Relaxed structures: Pnma NiGe(001) on R-3c LaAlO3(01-12)

3 cells of NiGe(001) on 2 of LaAlO3(01-12), with [100] along [2-1-10]; the film is strained by +3.9% and +0.7% in the plane and −2.9% along its normal. The learned potential PET-MAD placed the film on the substrate, for up to three pairs of terminations. DFT then relaxed up to 6 Å on each side of the interface, with the rest of the substrate held and the rest of the film rigid, and the same atoms of each slab alone.

The interface (20 Al, 24 Ge, 20 La, 24 Ni and 60 O atoms), relaxed in r2SCAN+rVV10:
148
Lattice="0 5.3496 0 -10.6788 0 0 0 0 44.8" pbc="T T F"
O -5.372 0.325 7.113
O -0.032 0.325 7.113
La -5.372 2.429 7.386
La -0.033 2.429 7.386
O -9.407 3.896 8.906
O -6.712 3.921 8.897
O -4.068 3.896 8.906
O -1.373 3.921 8.897
Al -5.38 5.266 8.906
Al -0.04 5.266 8.906
O -9.363 1.389 9.147
O -6.704 1.41 9.15
O -4.024 1.389 9.147
O -1.364 1.41 9.15
Al -8.045 2.71 9.23
Al -2.706 2.71 9.23
La -8.055 0.03 10.846
La -2.716 0.03 10.846
O -5.37 5.194 10.877
O -0.031 5.194 10.877
La -5.383 2.684 10.971
La -0.044 2.684 10.971
O -8.037 2.849 10.999
O -2.698 2.849 10.999
O -6.78 1.262 12.719
O -1.441 1.262 12.719
O -9.45 1.413 12.719
O -4.111 1.413 12.719
Al -5.37 0 12.825
Al -0.031 0 12.825
Al -8.04 2.675 12.825
Al -2.7 2.675 12.825
O -6.629 3.937 12.931
O -1.29 3.937 12.931
O -9.299 4.087 12.931
O -3.96 4.087 12.931
La -8.035 0 14.715
La -2.695 0 14.715
O -5.365 0.15 14.715
O -0.025 0.15 14.715
O -8.035 2.524 14.715
O -2.695 2.524 14.715
La -5.365 2.675 14.715
La -0.025 2.675 14.715
O -9.44 3.937 16.498
O -4.1 3.937 16.498
O -6.77 4.087 16.498
O -1.431 4.087 16.498
Al -5.36 0 16.604
Al -0.02 0 16.604
Al -8.03 2.675 16.604
Al -2.69 2.675 16.604
O -9.289 1.262 16.711
O -3.95 1.262 16.711
O -6.619 1.413 16.711
O -1.28 1.413 16.711
La -8.024 0 18.494
La -2.685 0 18.494
La -5.355 2.675 18.494
La -0.015 2.675 18.494
O -8.024 2.825 18.494
O -2.685 2.825 18.494
O -5.355 5.199 18.494
O -0.015 5.199 18.494
O -6.76 1.262 20.277
O -1.42 1.262 20.277
O -9.43 1.413 20.277
O -4.09 1.413 20.277
Al -5.356 0.003 20.391
Al -0.005 0.004 20.392
Al -8.019 2.677 20.369
Al -2.679 2.679 20.36
O -6.613 3.944 20.491
O -1.269 3.95 20.487
O -9.277 4.095 20.508
O -3.945 4.098 20.499
O -8.016 2.531 22.239
O -2.677 2.525 22.198
La -5.336 2.681 22.247
La -0.001 2.683 22.249
O -10.675 0.147 22.322
O -5.372 0.144 22.321
La -2.669 5.347 22.345
La -8.009 5.338 22.389
Al -8.012 2.665 24.023
Al -2.673 2.674 23.974
O -4.014 3.962 24.042
O -1.354 3.98 24.044
O -9.364 3.967 24.128
O -6.682 3.981 24.134
Al -5.311 0.041 24.233
Al -0.038 0.043 24.233
O -4.011 1.439 24.239
O -1.316 1.461 24.241
O -9.358 1.424 24.31
O -6.649 1.442 24.308
La -5.327 2.742 25.869
La -0.017 2.743 25.871
O -5.19 5.179 26.06
O -0.159 5.18 26.06
Ge -4.524 0.101 27.748
Ge -0.832 0.101 27.746
Ge -8.019 5.341 27.955
Ni -2.678 1.542 28.279
Ni -6.263 1.547 28.549
Ni -9.773 1.546 28.551
Ni -2.678 4.305 28.717
Ni -9.866 4.3 29.008
Ni -6.17 4.3 29.006
Ge -8.018 2.808 29.33
Ge -4.398 2.728 29.362
Ge -0.959 2.727 29.362
Ge -2.679 0.574 30.483
Ge -9.818 0.564 30.675
Ge -6.219 0.564 30.674
Ni -4.421 4.342 31.102
Ni -0.937 4.342 31.102
Ni -8.019 4.357 31.101
Ni -8.018 1.707 31.716
Ni -4.419 1.688 31.684
Ni -0.94 1.688 31.685
Ge -9.814 3.315 32.276
Ge -6.223 3.315 32.276
Ge -2.679 3.317 32.303
Ge -8.019 0.034 33.356
Ge -4.46 0.034 33.356
Ge -0.9 0.034 33.356
Ni -9.797 1.641 33.912
Ni -6.238 1.641 33.912
Ni -2.678 1.641 33.912
Ni -9.799 4.346 34.57
Ni -6.24 4.346 34.57
Ni -2.68 4.346 34.57
Ge -8.019 2.761 35.025
Ge -4.459 2.761 35.025
Ge -0.9 2.761 35.025
Ge -9.799 0.647 36.252
Ge -6.24 0.647 36.252
Ge -2.68 0.647 36.252
Ni -8.019 4.431 36.679
Ni -4.459 4.431 36.679
Ni -0.9 4.431 36.679
Ni -8.019 1.843 37.218
Ni -4.459 1.843 37.218
Ni -0.9 1.843 37.218
Ge -9.797 3.313 37.69
Ge -6.238 3.313 37.69
Ge -2.678 3.313 37.69

The strained slab of Pnma NiGe(001) alone (24 Ge and 24 Ni atoms), relaxed in r2SCAN+rVV10:
48
Lattice="0 5.3496 0 -10.6788 0 0 0 0 23.04" pbc="T T F"
Ge -8.024 0.102 6.63
Ge -4.465 0.102 6.63
Ge -0.905 0.102 6.63
Ni -9.804 1.602 7.16
Ni -6.244 1.602 7.16
Ni -2.685 1.602 7.16
Ni -9.804 4.388 7.694
Ni -6.244 4.388 7.694
Ni -2.685 4.388 7.694
Ge -8.024 2.815 8.06
Ge -4.465 2.815 8.06
Ge -0.905 2.815 8.06
Ge -9.804 0.698 9.319
Ge -6.244 0.698 9.319
Ge -2.685 0.698 9.319
Ni -8.024 4.455 9.79
Ni -4.465 4.455 9.79
Ni -0.905 4.455 9.79
Ni -8.024 1.812 10.419
Ni -4.464 1.812 10.419
Ni -0.905 1.812 10.419
Ge -9.804 3.429 10.982
Ge -6.244 3.429 10.982
Ge -2.685 3.429 10.982
Ge -8.025 0.138 12.055
Ge -4.465 0.138 12.055
Ge -0.906 0.138 12.055
Ni -9.803 1.745 12.611
Ni -6.243 1.745 12.611
Ni -2.684 1.745 12.611
Ni -9.805 4.45 13.269
Ni -6.245 4.45 13.269
Ni -2.686 4.45 13.269
Ge -8.024 2.865 13.724
Ge -4.465 2.865 13.724
Ge -0.905 2.865 13.724
Ge -9.805 0.751 14.951
Ge -6.245 0.751 14.951
Ge -2.686 0.751 14.951
Ni -8.025 4.535 15.378
Ni -4.465 4.535 15.378
Ni -0.905 4.535 15.378
Ni -8.024 1.947 15.917
Ni -4.465 1.947 15.917
Ni -0.905 1.947 15.917
Ge -9.803 3.417 16.389
Ge -6.243 3.417 16.389
Ge -2.684 3.417 16.389
